Relaxed structures from a DFT study of a recoiling O atom in Si2N2O; sinoite structure, axes c < b < a, bonded to 2 Si, 200-atom cell at 0 K, 70° from pointing at a bonded neighbour, on a line that passes 0.9 Å from the N atom 3.4 Å ahead

They can include metastable forms, forms that only their symmetry keeps from distorting, and reference structures, such as a clean host or a free molecule. Many lattices were held, and may come from another functional. Learned potentials proposed many of the starting structures, and made any amorphous part.

A supercell after a recoil (80 N, 40 O and 80 Si atoms), relaxed in r2SCAN:
200
Lattice="8.8825 -5.4931 9.7056 -13.3237 2.7465 4.8528 0 -10.9861 -9.7056" pbc="T T T"
O 0.034 -9.847 -7.591
Si -1.538 -10.171 -7.339
N -1.912 -10.305 -5.659
N -2.479 -7.543 -5.67
N 1.954 -10.31 -5.643
O 0.007 -12.147 -5.154
O -4.437 -9.414 -5.199
O 0.025 -6.681 -5.171
Si -2.88 -9.063 -5.006
Si -1.559 -11.819 -4.879
Si 1.577 -11.819 -4.886
Si -6.008 -9.061 -4.909
Si -1.534 -6.312 -4.911
N -2.544 -8.858 -3.267
N -1.93 -11.69 -3.208
N 1.917 -11.669 -3.205
N -11.326 -8.933 -3.211
N -6.356 -8.897 -3.242
N 2.454 -8.935 -3.218
N -10.784 -6.178 -3.214
N -6.964 -6.179 -3.217
N -1.878 -6.171 -3.226
O -4.436 -6.986 -2.794
O 4.487 -12.526 -2.731
O 0.029 -4.283 -2.703
O -8.807 -9.821 -2.6
O -0.103 -9.83 -2.637
Si 2.911 -12.88 -2.466
Si 1.488 -10.157 -2.454
O -3.541 -9.654 -2.476
Si -11.714 -7.422 -2.466
Si -5.99 -7.395 -2.481
Si -2.893 -7.307 -2.45
Si -7.3 -4.663 -2.462
Si -1.534 -4.651 -2.461
Si -1.708 -10.197 -2.369
Si -7.215 -10.149 -2.438
N 6.402 -13.051 -0.801
N 2.537 -13.041 -0.79
N -6.69 -10.309 -0.798
N 1.907 -10.305 -0.788
N -6.26 -7.567 -0.79
N -2.574 -7.567 -0.791
N 2.512 -7.566 -0.788
N -10.781 -4.82 -0.78
N -6.928 -4.833 -0.792
N -1.924 -4.836 -0.796
N 1.944 -4.819 -0.779
N -2.477 -2.085 -0.794
N -1.963 -10.309 -0.664
O 4.466 -14.906 -0.308
O -0.003 -12.191 -0.311
O 4.437 -9.438 -0.307
O -8.852 -6.695 -0.277
O -0.003 -6.697 -0.322
O -4.425 -3.926 -0.284
O 0.026 -1.189 -0.271
Si 6.035 -14.565 -0.054
Si -3.103 -9.099 -0.051
Si 2.898 -14.559 -0.044
Si -1.565 -11.835 0
Si 1.562 -11.824 -0.045
Si -5.702 -9.067 -0.026
Si 2.867 -9.085 -0.044
Si -7.269 -6.363 -0.044
Si -1.573 -6.361 -0.04
Si -10.428 -6.34 -0.026
Si 1.564 -6.336 -0.038
Si -11.729 -3.586 -0.04
Si -5.999 -3.593 -0.038
Si -2.852 -3.594 -0.036
Si -1.546 -0.847 -0.039
N 2.535 -14.415 1.633
N 6.402 -14.416 1.627
N -6.902 -11.666 1.637
N 1.922 -11.671 1.633
N 6.98 -11.661 1.623
N -6.255 -8.934 1.634
N -2.591 -8.944 1.638
N 2.509 -8.933 1.634
N -6.927 -6.196 1.632
N -1.893 -6.199 1.639
N 1.932 -6.185 1.638
N -11.39 -3.435 1.641
N -6.38 -3.441 1.633
N -2.475 -3.446 1.635
N 2.557 -3.431 1.647
N -10.777 -0.699 1.641
N -6.924 -0.687 1.631
N -1.924 -0.695 1.632
N -1.904 -11.705 1.674
O -4.416 -12.569 2.14
O 4.459 -12.546 2.122
O -0.018 -9.787 2.125
O 4.442 -7.072 2.133
O -8.889 -4.377 2.114
O -4.424 -1.61 2.126
O -4.412 -6.998 2.162
O 0.038 -4.314 2.167
Si -2.853 -12.93 2.407
Si 2.885 -12.893 2.377
Si 6.033 -12.889 2.356
Si -1.592 -10.153 2.369
Si 1.548 -10.154 2.383
Si -7.259 -10.14 2.366
Si -5.969 -7.405 2.392
Si -2.857 -7.419 2.396
Si 2.874 -7.422 2.384
Si -10.464 -4.686 2.388
Si -7.313 -4.685 2.377
Si -1.534 -4.679 2.391
Si 1.612 -4.663 2.399
Si -11.73 -1.918 2.396
Si -5.999 -1.932 2.385
Si -2.853 -1.935 2.389
Si -7.29 0.826 2.38
N -2.498 -13.066 4.081
N 2.527 -13.039 4.053
N -1.92 -10.311 4.06
N 1.92 -10.303 4.06
N 6.975 -10.299 4.053
N -6.364 -7.558 4.058
N -2.468 -7.566 4.067
N 2.529 -7.568 4.063
N 6.373 -7.564 4.061
N -6.952 -4.818 4.055
N -1.921 -4.82 4.061
N 2.02 -4.815 4.066
N -6.358 -2.07 4.06
N -2.494 -2.069 4.067
N 2.516 -2.064 4.074
N -10.787 0.669 4.066
N -6.938 0.682 4.058
O 0.007 -12.186 4.54
O -4.418 -9.405 4.548
O 4.45 -9.445 4.542
O 0.039 -6.633 4.547
O 4.526 -3.795 4.536
O -4.432 -3.924 4.572
O -8.858 -1.186 4.561
Si -1.555 -11.821 4.809
Si 1.568 -11.819 4.808
Si -5.986 -9.068 4.8
Si -2.847 -9.075 4.816
Si 2.882 -9.083 4.809
Si 6.015 -9.079 4.808
Si -7.318 -6.333 4.805
Si -1.535 -6.326 4.815
Si 1.613 -6.319 4.816
Si -6.006 -3.587 4.81
Si -2.858 -3.587 4.817
Si 2.938 -3.56 4.82
Si -10.426 -0.842 4.822
Si -7.29 -0.831 4.817
Si -11.724 1.898 4.829
N -2.5 -8.932 6.497
N 2.536 -8.932 6.489
N 6.385 -8.934 6.484
N -6.947 -6.182 6.481
N -1.888 -6.19 6.493
N 1.969 -6.177 6.491
N 6.977 -6.188 6.488
N -2.473 -3.451 6.489
N -6.383 -3.439 6.481
N 2.572 -3.427 6.497
N -6.907 -0.678 6.488
O 0.018 -9.785 6.997
O 4.467 -7.064 6.997
O -4.416 -7.045 6.99
O 0.043 -4.318 6.985
O -4.423 -1.642 6.962
Si -1.546 -10.158 7.247
Si -5.986 -7.399 7.228
Si -2.847 -7.412 7.242
Si 2.898 -7.419 7.242
Si 6.034 -7.419 7.24
Si -7.314 -4.67 7.237
Si -1.525 -4.674 7.243
Si 1.614 -4.659 7.238
Si -5.992 -1.936 7.234
Si -2.857 -1.949 7.246
Si -10.391 0.826 7.266
N -2.487 -7.564 8.919
N 2.528 -7.57 8.914
N -1.9 -4.82 8.918
N 1.962 -4.813 8.915
N 6.972 -4.825 8.914
N -6.337 -2.084 8.913
N -2.51 -2.079 8.929
O 0.027 -6.678 9.4
O -4.425 -3.969 9.404
Si -1.539 -6.334 9.668
Si 1.594 -6.328 9.662
Si -5.989 -3.598 9.664
Si -2.859 -3.599 9.671
Si -7.21 -0.8 9.66
N -2.5 -3.454 11.35
O 0.023 -4.319 11.835
Si -1.543 -4.676 12.097
Si -5.984 -1.928 12.094

A supercell after a recoil (80 N, 40 O and 80 Si atoms), relaxed in r2SCAN:
200
Lattice="8.8825 -5.4931 9.7056 -13.3237 2.7465 4.8528 0 -10.9861 -9.7056" pbc="T T T"
O 0.038 -9.815 -7.558
Si -1.532 -10.165 -7.329
N -1.911 -10.314 -5.646
N 1.971 -10.311 -5.644
N -2.492 -7.577 -5.64
O 0.02 -12.142 -5.133
O -4.451 -9.431 -5.14
O 0.007 -6.678 -5.138
Si -2.89 -9.097 -4.964
Si -1.551 -11.829 -4.884
Si 1.596 -11.819 -4.891
Si -6.027 -9.052 -4.898
Si -1.563 -6.337 -4.865
N -1.92 -11.682 -3.205
N 1.96 -11.675 -3.214
N -2.527 -8.964 -3.2
N -11.338 -8.928 -3.217
N -6.387 -8.869 -3.24
N 2.539 -8.933 -3.223
N -10.78 -6.174 -3.225
N -7.021 -6.169 -3.216
N -1.937 -6.229 -3.192
O -4.485 -6.823 -2.842
O 4.498 -12.534 -2.721
O 0.009 -9.807 -2.704
O 0.004 -4.354 -2.734
O -8.818 -9.82 -2.608
Si 2.927 -12.897 -2.464
Si 1.598 -10.16 -2.469
Si -11.709 -7.414 -2.467
Si -6.001 -7.357 -2.494
Si -1.566 -4.702 -2.463
Si -7.317 -4.649 -2.46
Si -1.524 -10.222 -2.397
Si -7.225 -10.135 -2.436
Si -3.011 -7.389 -2.413
O -3.754 -9.169 -2.338
N 6.404 -13.055 -0.795
N 2.53 -13.048 -0.793
N -6.705 -10.302 -0.796
N -2 -10.313 -0.756
N 1.944 -10.306 -0.795
N -6.248 -7.555 -0.796
N 2.525 -7.562 -0.791
N -2.594 -7.526 -0.756
N -10.796 -4.824 -0.789
N -6.925 -4.822 -0.791
N -1.906 -4.823 -0.782
N 1.933 -4.818 -0.786
N -2.481 -2.077 -0.787
O 4.464 -14.905 -0.299
O -0.006 -12.14 -0.33
O 4.452 -9.429 -0.302
O -8.832 -6.693 -0.317
O -0.001 -6.709 -0.32
O -4.416 -3.923 -0.291
O 0.027 -1.198 -0.287
Si 1.57 -11.819 -0.051
Si -3.125 -9.079 -0.11
Si 2.895 -14.563 -0.039
Si 6.036 -14.567 -0.047
Si -1.58 -11.822 -0.025
Si -5.709 -9.06 -0.031
Si 2.885 -9.075 -0.039
Si -7.255 -6.354 -0.049
Si -10.401 -6.335 -0.045
Si -1.568 -6.349 -0.035
Si 1.564 -6.338 -0.042
Si -11.742 -3.592 -0.037
Si -5.987 -3.587 -0.039
Si -2.844 -3.59 -0.034
Si -1.542 -0.846 -0.038
N 2.528 -14.413 1.636
N 6.397 -14.424 1.636
N -6.901 -11.669 1.637
N -1.921 -11.691 1.645
N 1.924 -11.669 1.628
N 6.976 -11.675 1.639
N -6.255 -8.932 1.633
N -2.594 -8.947 1.601
N 2.507 -8.929 1.632
N -6.93 -6.194 1.634
N -1.884 -6.194 1.647
N 1.935 -6.181 1.634
N -11.375 -3.444 1.637
N -6.35 -3.439 1.638
N -2.478 -3.442 1.641
N 2.549 -3.43 1.639
N -10.804 -0.701 1.638
N -6.92 -0.688 1.635
N -1.902 -0.694 1.64
O -4.42 -12.573 2.13
O 4.459 -12.555 2.139
O -0.024 -9.796 2.106
O 4.447 -7.075 2.131
O -8.86 -4.328 2.129
O -4.414 -1.583 2.14
O -4.412 -6.994 2.16
O 0.036 -4.304 2.173
Si -2.856 -12.925 2.393
Si 2.88 -12.891 2.381
Si 6.03 -12.905 2.381
Si 1.543 -10.152 2.378
Si -7.247 -10.143 2.371
Si -1.603 -10.144 2.351
Si -5.967 -7.405 2.394
Si -2.855 -7.424 2.375
Si 2.876 -7.418 2.384
Si -10.429 -4.67 2.388
Si -7.291 -4.677 2.382
Si -1.535 -4.677 2.395
Si 1.608 -4.662 2.396
Si -11.749 -1.932 2.388
Si -5.987 -1.925 2.39
Si -2.845 -1.93 2.391
Si -7.296 0.825 2.38
N -1.929 -10.308 4.044
N -2.506 -13.061 4.068
N 2.52 -13.032 4.056
N 1.908 -10.297 4.055
N 6.953 -10.325 4.071
N -6.36 -7.562 4.063
N -2.471 -7.571 4.052
N 2.527 -7.565 4.061
N 6.375 -7.573 4.067
N -6.935 -4.818 4.061
N -1.919 -4.821 4.066
N 2.015 -4.817 4.064
N -6.356 -2.064 4.065
N -2.485 -2.073 4.069
N 2.516 -2.071 4.067
N -10.785 0.672 4.062
N -6.95 0.688 4.06
O -0.005 -12.183 4.51
O 4.441 -9.441 4.539
O 4.526 -3.804 4.535
O -4.425 -9.409 4.55
O 0.035 -6.641 4.551
O -4.428 -3.917 4.572
O -8.862 -1.189 4.564
Si -1.563 -11.816 4.796
Si 1.549 -11.812 4.806
Si -5.99 -9.072 4.812
Si -2.855 -9.074 4.806
Si 2.875 -9.082 4.807
Si 6.007 -9.09 4.817
Si -7.303 -6.331 4.814
Si -1.541 -6.333 4.81
Si 1.608 -6.32 4.816
Si -6.002 -3.581 4.816
Si -2.855 -3.59 4.819
Si 2.938 -3.567 4.816
Si -10.433 -0.843 4.815
Si -7.295 -0.827 4.82
Si -11.727 1.902 4.819
N -2.511 -8.931 6.487
N 2.528 -8.928 6.486
N 6.377 -8.95 6.493
N -6.942 -6.187 6.492
N -1.9 -6.192 6.489
N 1.967 -6.178 6.491
N 6.975 -6.195 6.49
N -6.377 -3.436 6.488
N -2.473 -3.447 6.491
N 2.574 -3.434 6.494
N -6.906 -0.667 6.49
O 0.004 -9.752 7.008
O -4.426 -7.05 7.01
O 4.468 -7.068 6.995
O 0.039 -4.32 6.986
O -4.418 -1.619 6.957
Si -1.555 -10.15 7.24
Si -2.855 -7.415 7.242
Si 2.899 -7.418 7.241
Si 6.034 -7.43 7.243
Si -7.31 -4.674 7.244
Si -1.529 -4.679 7.241
Si 1.612 -4.662 7.239
Si -5.99 -1.927 7.235
Si -2.858 -1.946 7.248
Si -5.994 -7.415 7.251
Si -10.401 0.826 7.256
N -2.489 -7.573 8.917
N 2.529 -7.567 8.915
N -1.905 -4.825 8.915
N 1.96 -4.814 8.917
N 6.975 -4.823 8.918
N -6.334 -2.082 8.915
N -2.506 -2.083 8.923
O 0.022 -6.673 9.416
O -4.426 -3.966 9.4
Si -1.549 -6.34 9.67
Si 1.593 -6.33 9.666
Si -5.991 -3.6 9.666
Si -2.86 -3.603 9.667
Si -7.211 -0.799 9.66
N -2.498 -3.451 11.343
O 0.017 -4.34 11.817
Si -1.551 -4.681 12.091
Si -5.987 -1.934 12.095
